Relaxed crystal structures

BiInTe (Pnma), relaxed in r2SCAN:
{"group": "Pnma", "cell": {"a": 17.441, "b": 4.411, "c": 5.65}, "sites": [["Bi", "4c", 0.0338, 0.25, 0.1555], ["In", "4c", 0.1708, 0.25, 0.8622], ["Te", "4c", 0.3253, 0.25, 0.0327]]}

BiInTe (P-3m1), relaxed in r2SCAN:
{"group": "P-3m1", "cell": {"a": 4.362, "c": 13.891}, "sites": [["Bi", "2d", "1/3", "2/3", 0.0608], ["In", "2c", 0, 0, 0.3995], ["Te", "2d", "1/3", "2/3", 0.6987]]}

Ca5Bi3O (I4/mcm), relaxed in r2SCAN:
{"group": "I4/mcm", "cell": {"a": 8.388, "c": 14.61}, "sites": [["Ca", "4c", 0, 0, 0], ["Ca", "16l", 0.1443, 0.6443, 0.154], ["Bi", "4a", 0, 0, 0.25], ["Bi", "8h", 0.3506, 0.8506, 0], ["O", "4b", 0, 0.5, 0.25]]}

Ca5Bi3O (P63/mcm), relaxed in r2SCAN:
{"group": "P6_3/mcm", "cell": {"a": 9.128, "c": 6.721}, "sites": [["Ca", "4d", "1/3", "2/3", 0], ["Ca", "6g", 0.2075, 0, 0.25], ["Bi", "6g", 0.5931, 0, 0.25], ["O", "2b", 0, 0, 0]]}

Ca4LaBi3O (P-31m), relaxed in r2SCAN:
{"group": "P-31m", "cell": {"a": 9.161, "c": 6.909}, "sites": [["La", "2c", "1/3", "2/3", 0], ["Ca", "2d", "1/3", "2/3", 0.5], ["Ca", "6k", 0.2057, 0, 0.253], ["Bi", "6k", 0.6008, 0, 0.257], ["O", "1a", 0, 0, 0], ["O", "1b", 0, 0, 0.5]]}
